Relaxed structures from a DFT study of an adlayer of cod on Pt(111)

They can include metastable forms and reference structures, such as a clean host or a free molecule. Learned potentials proposed many of the starting structures, and made any amorphous part.

A slab (C32H48Pt76), relaxed in rev-vdW-DF2 with the first 38 atoms held:
156
Lattice="12.1874 0 0 -6.0937 10.5546 0 0 0 27.5" pbc="T T F"
Pt 0 0 6
Pt 4.811 0.555 6
Pt 9.622 1.111 6
Pt 2.245 1.667 6
Pt 7.056 2.222 6
Pt -0.321 2.777 6
Pt 4.49 3.333 6
Pt 9.301 3.889 6
Pt 1.924 4.444 6
Pt 6.735 5 6
Pt -0.641 5.555 6
Pt 4.169 6.111 6
Pt -3.207 6.666 6
Pt 1.604 7.222 6
Pt 6.414 7.777 6
Pt -0.962 8.333 6
Pt 3.849 8.888 6
Pt -3.528 9.444 6
Pt 1.283 9.999 6
Pt 3.207 0.37 8.283
Pt 8.018 0.926 8.283
Pt 0.641 1.481 8.283
Pt 5.452 2.037 8.283
Pt 10.263 2.592 8.283
Pt 2.886 3.148 8.283
Pt 7.697 3.703 8.283
Pt 0.321 4.259 8.283
Pt 5.132 4.814 8.283
Pt -2.245 5.37 8.283
Pt 2.566 5.925 8.283
Pt 7.377 6.481 8.283
Pt 0 7.036 8.283
Pt 4.811 7.592 8.283
Pt -2.566 8.147 8.283
Pt 2.245 8.703 8.283
Pt -5.132 9.258 8.283
Pt -0.321 9.814 8.283
Pt 4.49 10.369 8.283
Pt 1.6 0.191 10.55
Pt -1.286 4.069 10.546
Pt 0.988 5.733 10.546
Pt 5.752 6.275 10.546
Pt 3.227 7.403 10.546
Pt 5.464 9.097 10.542
Pt -1.922 9.619 10.509
Pt 6.423 0.759 10.55
Pt 11.249 1.298 10.552
Pt 3.803 1.843 10.565
Pt 8.663 2.445 10.597
Pt 1.323 2.995 10.62
Pt 6.098 3.48 10.566
Pt 3.523 4.628 10.565
Pt 8.349 5.178 10.555
Pt -1.604 6.843 10.552
Pt -4.152 7.914 10.553
Pt 0.657 8.555 10.555
Pt 2.862 10.207 10.562
Pt 4.769 0.549 12.768
Pt 9.662 1.146 12.801
Pt -0.274 2.829 12.794
Pt 4.478 3.306 12.801
Pt 6.735 4.979 12.793
Pt -0.569 5.593 12.785
Pt 1.597 7.301 12.788
Pt 6.414 7.766 12.785
Pt -0.963 8.336 12.819
Pt 3.837 8.922 12.793
Pt -3.507 9.391 12.778
Pt 4.191 6.116 12.933
Pt 6.098 10.531 12.936
Pt 2.212 1.606 13.046
Pt 7.08 2.219 12.994
Pt 9.351 3.933 12.993
Pt -3.219 6.633 13.009
Pt 1.242 10.065 13.023
Pt 1.986 4.534 13.116
C 0.531 0.049 14.955
C 6.924 0.152 15.015
C 1.604 1.093 15.022
C 7.173 1.633 15.027
C 9.449 4.551 15.012
C 3.914 5.823 14.994
C -3.048 6.022 15.028
C 2.521 5.274 15.077
H -5.163 9.596 15.14
H 4.655 5.043 15.244
H -0.245 10.486 15.151
H 8.218 1.833 15.32
H 1.139 2.053 15.28
H 5.209 2.514 15.328
H 1.792 6.081 15.269
H -2.162 6.606 15.326
H 5.184 7.522 15.35
H 3.742 0.972 15.424
H -1.113 3.16 15.352
H 8.613 3.963 15.423
H -0.63 4.862 15.359
H 10.928 1.152 15.528
H 7.027 5.888 15.488
H 3.459 7.868 15.529
H 2.875 3.238 15.602
H 6.559 3.564 15.748
C -1.426 4.165 15.684
C 4.235 7.115 15.742
H 1.478 8.768 15.665
C 6.203 2.521 15.811
H 7.738 7.468 15.837
H -3.209 9.189 15.765
H 2.733 10.02 15.775
C 11.545 0.311 15.889
C 7.932 6.386 15.883
C 1.661 9.822 15.934
H 4.8 9.977 15.91
C 2.794 0.793 15.958
C 2.345 4.101 16.024
H 1.277 3.842 16.085
C -3.221 9.95 16.575
H 2.771 1.525 16.784
H -2.221 9.848 17.038
C -1.525 4.16 17.232
C -0.134 0.629 17.317
H 5.408 1.21 17.344
H 0.462 1.556 17.278
C 6.028 2.12 17.3
C 4.406 6.942 17.275
H 4.006 4.327 17.382
H 8.002 4.848 17.416
C 8.141 5.941 17.363
H 5.1 6.1 17.448
C 1.31 9.997 17.436
H 9.79 3.547 17.519
C 2.907 4.324 17.451
H 0.213 9.941 17.545
H -0.637 3.639 17.627
H 4.919 7.843 17.649
C -4.23 9.574 17.629
H 5.454 2.914 17.803
C -1.602 5.531 17.843
C -2.696 6.301 17.912
C -5.438 10.068 17.949
H 11.182 0.858 17.951
C 7.326 1.889 18.011
H 7.345 6.395 17.974
C 3.13 6.737 18.042
H 1.714 9.126 17.97
C 7.94 0.7 18.054
H 2.631 3.447 18.062
C 2.455 5.582 18.12
H -0.662 5.943 18.224
H -3.901 8.739 18.254
H -2.583 7.293 18.358
H 7.803 2.753 18.484
H 8.911 0.624 18.557
H 2.732 7.606 18.572
H 1.526 5.547 18.698
H 6.251 9.573 18.791

A slab (C40H60Pt76), relaxed in rev-vdW-DF2 with the first 38 atoms held:
176
Lattice="12.1874 0 0 -6.0937 10.5546 0 0 0 27.5" pbc="T T F"
Pt 0 0 6
Pt 4.811 0.555 6
Pt 9.622 1.111 6
Pt 2.245 1.667 6
Pt 7.056 2.222 6
Pt -0.321 2.777 6
Pt 4.49 3.333 6
Pt 9.301 3.889 6
Pt 1.924 4.444 6
Pt 6.735 5 6
Pt -0.641 5.555 6
Pt 4.169 6.111 6
Pt -3.207 6.666 6
Pt 1.604 7.222 6
Pt 6.414 7.777 6
Pt -0.962 8.333 6
Pt 3.849 8.888 6
Pt -3.528 9.444 6
Pt 1.283 9.999 6
Pt 3.207 0.37 8.283
Pt 8.018 0.926 8.283
Pt 0.641 1.481 8.283
Pt 5.452 2.037 8.283
Pt 10.263 2.592 8.283
Pt 2.886 3.148 8.283
Pt 7.697 3.703 8.283
Pt 0.321 4.259 8.283
Pt 5.132 4.814 8.283
Pt -2.245 5.37 8.283
Pt 2.566 5.925 8.283
Pt 7.377 6.481 8.283
Pt 0 7.036 8.283
Pt 4.811 7.592 8.283
Pt -2.566 8.147 8.283
Pt 2.245 8.703 8.283
Pt -5.132 9.258 8.283
Pt -0.321 9.814 8.283
Pt 4.49 10.369 8.283
Pt 6.432 0.738 10.494
Pt 3.852 1.869 10.533
Pt 6.109 3.539 10.541
Pt 8.323 5.167 10.536
Pt -1.579 6.848 10.543
Pt 3.19 7.382 10.541
Pt -4.16 7.987 10.517
Pt 5.468 9.076 10.493
Pt -1.896 9.601 10.543
Pt 2.891 10.202 10.53
Pt 1.657 0.206 10.593
Pt 11.215 1.289 10.568
Pt 8.713 2.385 10.632
Pt 1.29 2.96 10.558
Pt -1.309 4.078 10.572
Pt 3.502 4.651 10.607
Pt 0.986 5.708 10.628
Pt 5.745 6.26 10.597
Pt 0.629 8.451 10.611
Pt 4.857 0.554 12.745
Pt -3.196 6.674 12.729
Pt 3.866 8.87 12.699
Pt 7.04 2.21 12.773
Pt -0.34 2.759 12.79
Pt 4.532 3.376 12.78
Pt -0.637 5.552 12.827
Pt 6.428 7.779 12.756
Pt 1.276 9.959 12.76
Pt -6.029 10.546 12.782
Pt -3.493 9.428 12.942
Pt 2.332 1.657 12.981
Pt 9.244 3.932 12.993
Pt 6.735 5.025 13.005
Pt 4.14 6.14 13.041
Pt 1.62 7.205 13.04
Pt 9.636 1.079 13.115
Pt 1.872 4.346 13.056
Pt -0.992 8.337 13.068
C 2.542 2.209 15.004
H 4.571 2.919 15.032
C 1.935 3.567 15.04
C 8.659 4.325 14.997
C 7.388 5.099 15.009
C 3.658 6.638 15.042
C 2.312 7.317 15.029
C -3.013 9.311 14.983
H -1.746 5.553 15.123
H 7.549 6.176 15.14
H 5.002 8.313 15.114
C -1.686 8.621 15.068
C 10.118 0.198 15.18
C 9.217 1.283 15.174
H 7.081 1.704 15.224
H 2.409 8.407 15.16
H 3.564 9.764 15.183
H -2.9 10.377 15.21
H 8.396 3.328 15.342
H -0.5 10.363 15.311
H 2.661 4.296 15.421
H -1.796 7.591 15.44
H -5.097 9.039 15.365
H 7.542 0.024 15.512
H 1.898 1.458 15.49
H 9.682 2.217 15.491
H 3.573 5.65 15.517
H -0.064 0.956 15.556
H 4.42 1.256 15.568
C 3.928 2.232 15.626
H 0.029 2.758 15.596
H 0.093 4.503 15.597
C 7.836 1.06 15.718
H 5.369 4.848 15.748
H 5.691 6.831 15.72
H 0.275 6.979 15.672
C 4.77 7.418 15.715
C -2.315 4.839 15.751
H -4.114 7.644 15.777
C -4.143 8.739 15.817
C 0.668 3.614 15.859
H -1.654 3.978 15.899
H 0.287 8.914 15.896
C -0.677 9.427 15.862
C 11.36 0.32 16.022
H 6.415 3.467 16.022
C 6.39 4.566 16.031
H 1.393 5.686 16.016
C 1.296 6.765 16.015
H 5.724 9.892 16.148
H -3.217 6.382 16.957
H 3.662 8.689 17.037
C 3.914 2.762 17.09
H 3.753 3.854 17.061
C -2.567 5.512 17.112
C 4.403 7.885 17.141
H 4.244 0.095 17.191
C 7.862 1.365 17.233
H 10.719 1.968 17.289
C -4.115 9.217 17.295
C -1.136 9.821 17.295
H -3.964 10.31 17.295
C 10.995 0.907 17.419
H 8.318 2.358 17.352
C 0.936 3.679 17.392
H 6.815 6.172 17.433
H 4.92 2.61 17.513
C 6.632 5.083 17.482
H -1.603 5.917 17.463
C 1.45 7.274 17.473
H 1.588 8.37 17.459
H 6.825 1.471 17.589
H 1.549 4.578 17.566
H 5.3 8.347 17.581
H -5.112 9.051 17.731
H -0.259 10.228 17.82
H -0.032 3.875 17.883
H -0.27 0.889 18.013
C 2.894 2.157 18.009
H 5.682 4.954 18.017
H 0.491 7.09 17.982
C 8.589 0.384 18.109
C 1.614 2.543 18.115
C 3.857 6.891 18.119
C 9.916 0.2 18.195
C 9.027 4.62 18.152
C -3.098 8.536 18.169
C -1.78 8.776 18.152
C 7.71 4.424 18.297
C 2.551 6.641 18.278
H 3.232 1.347 18.664
H 9.716 4.066 18.801
H 4.563 6.391 18.786
H -3.475 7.76 18.844
H -1.138 8.197 18.822
H 1.87 10.322 18.766
H 1.013 2.035 18.874
H 4.168 10.005 18.913
H 7.372 3.72 19.065
H 2.254 5.936 19.061

A slab (C48H72Pt76), relaxed in rev-vdW-DF2 with the first 38 atoms held:
196
Lattice="12.1874 0 0 -6.0937 10.5546 0 0 0 27.5" pbc="T T F"
Pt 0 0 6
Pt 4.811 0.555 6
Pt 9.622 1.111 6
Pt 2.245 1.667 6
Pt 7.056 2.222 6
Pt -0.321 2.777 6
Pt 4.49 3.333 6
Pt 9.301 3.889 6
Pt 1.924 4.444 6
Pt 6.735 5 6
Pt -0.641 5.555 6
Pt 4.169 6.111 6
Pt -3.207 6.666 6
Pt 1.604 7.222 6
Pt 6.414 7.777 6
Pt -0.962 8.333 6
Pt 3.849 8.888 6
Pt -3.528 9.444 6
Pt 1.283 9.999 6
Pt 3.207 0.37 8.283
Pt 8.018 0.926 8.283
Pt 0.641 1.481 8.283
Pt 5.452 2.037 8.283
Pt 10.263 2.592 8.283
Pt 2.886 3.148 8.283
Pt 7.697 3.703 8.283
Pt 0.321 4.259 8.283
Pt 5.132 4.814 8.283
Pt -2.245 5.37 8.283
Pt 2.566 5.925 8.283
Pt 7.377 6.481 8.283
Pt 0 7.036 8.283
Pt 4.811 7.592 8.283
Pt -2.566 8.147 8.283
Pt 2.245 8.703 8.283
Pt -5.132 9.258 8.283
Pt -0.321 9.814 8.283
Pt 4.49 10.369 8.283
Pt 1.59 0.193 10.506
Pt 6.417 0.722 10.493
Pt 8.704 2.375 10.491
Pt 8.272 5.151 10.509
Pt -1.604 6.827 10.485
Pt -4.255 7.941 10.507
Pt -1.906 9.623 10.526
Pt 2.945 10.142 10.543
Pt 11.273 1.315 10.567
Pt 3.82 1.881 10.578
Pt 1.308 2.987 10.563
Pt 6.055 3.563 10.565
Pt -1.216 4.079 10.576
Pt 3.563 4.666 10.644
Pt 0.997 5.765 10.611
Pt 0.694 8.455 10.562
Pt 5.418 8.999 10.65
Pt 5.709 6.3 10.703
Pt 3.217 7.408 10.78
Pt 7.115 2.242 12.674
Pt 9.311 3.903 12.73
Pt -3.251 6.642 12.668
Pt -3.555 9.391 12.703
Pt 1.288 9.969 12.715
Pt 4.854 0.558 12.817
Pt 9.68 1.143 12.813
Pt 1.977 4.453 12.802
Pt -0.968 8.306 12.765
Pt 6.079 10.394 12.779
Pt 2.204 1.58 12.903
Pt -0.721 5.616 12.933
Pt -0.273 2.938 13.039
Pt 4.516 3.278 13.031
Pt 6.725 4.98 13.073
Pt 6.399 7.667 13.186
Pt 1.663 7.176 13.278
Pt 3.78 9.043 13.341
Pt 4.085 6.087 13.368
H 0.277 0.635 14.571
C 1.156 1.35 14.732
C 5.014 1.019 14.842
C -1.069 7.824 14.802
H -3.085 8.544 14.809
C 9.796 0.989 14.874
H 8.09 2.292 14.933
C 5.089 2.494 14.904
C -1.003 6.355 14.902
C 0.614 2.71 14.992
H 6.142 2.795 14.969
H 1.437 3.456 14.994
H -0.104 8.27 15.024
H 10.858 1.101 15.086
C 6.632 5.534 15.131
C 7.01 6.971 15.119
H 8.094 7.086 15.055
H 0.268 9.929 15.097
H 4.033 0.691 15.17
H 5.553 5.438 15.208
H -0.014 6.009 15.191
H 3.832 7.61 15.246
C 3.326 10.153 15.221
H 9.614 3.043 15.298
H -1.866 9.65 15.314
H 2.245 10.005 15.265
C 1.99 6.646 15.382
C 3.464 6.593 15.407
C -2.17 8.622 15.435
H -3.792 10.293 15.425
H 7.03 0.931 15.483
C 9.029 2.137 15.491
H -2.19 4.701 15.476
H 1.596 5.62 15.501
C 6.133 0.324 15.599
H 3.234 3.189 15.694
H 8.223 4.242 15.724
C 1.916 0.674 15.837
C -1.997 5.72 15.822
H -2.958 6.217 15.768
H 5.345 7.925 15.9
H 6.765 8.898 15.874
C 4.283 3.1 16.018
H 2.748 1.312 16.101
H -0.875 3.75 16.05
C 6.394 7.901 16.149
H 1.482 8.605 16.073
H 4.641 4.115 16.159
C 7.306 4.632 16.156
C -0.209 2.915 16.258
H 6.652 3.772 16.33
H 5.098 9.838 16.33
H -0.86 2.067 16.447
H 0.307 7.382 16.517
C 1.375 7.582 16.452
H 3.884 8.597 16.545
C 4.033 9.67 16.48
H 5.046 5.854 16.689
C 4.008 6.156 16.775
H -3.49 7.733 16.824
H 0.044 0.546 16.938
C -2.665 8.438 16.886
H 8.165 1.002 17.039
C 8.649 1.978 16.968
C 1.107 0.372 17.123
H 2.786 4.412 17.102
H -0.365 5.375 17.138
C -0.202 10.551 17.101
H 3.941 1.303 17.162
H 7.867 2.696 17.2
H -3.121 9.396 17.157
H -1.249 10.245 17.212
C -1.426 5.633 17.25
H 4.101 7.088 17.346
H 0.377 9.654 17.324
H -4.893 9.871 17.343
C 4.273 2.325 17.362
H 1.103 4.199 17.397
H 8.303 6.086 17.454
C 0.481 3.313 17.586
C 7.689 5.187 17.561
C 3.351 5.129 17.703
C 6.483 7.855 17.733
H -1.873 4.763 17.752
C 1.792 7.707 17.947
C 3.673 10.137 17.932
C 9.693 2.029 18.022
H 3.472 2.744 17.972
H 8.348 4.432 18.012
H 2.796 8.113 18.014
H 5.878 8.719 18.037
C 6.183 1.034 18.147
H 4.181 4.56 18.133
C -1.835 8.006 18.052
H 7.5 8.105 18.062
H 2.583 10.091 18.059
C 5.474 2.163 18.223
H -0.319 3.716 18.223
C -1.416 6.756 18.23
C 1.5 1.117 18.349
H 1.136 8.501 18.334
C 10.241 0.896 18.464
C 1.219 2.405 18.513
H 9.978 2.99 18.455
C 6.614 5.497 18.546
C 6.06 6.707 18.605
H 4.076 9.353 18.594
H 6.994 0.848 18.858
C 2.502 5.517 18.865
C 1.737 6.601 18.945
H -1.682 8.729 18.86
H 5.691 2.898 19
H 2.054 0.581 19.129
H 11.007 0.903 19.243
H -0.93 6.496 19.175
H 6.307 4.726 19.255
H 1.528 2.894 19.444
H 5.283 6.909 19.351
H 2.489 4.798 19.69
H 1.137 6.766 19.845
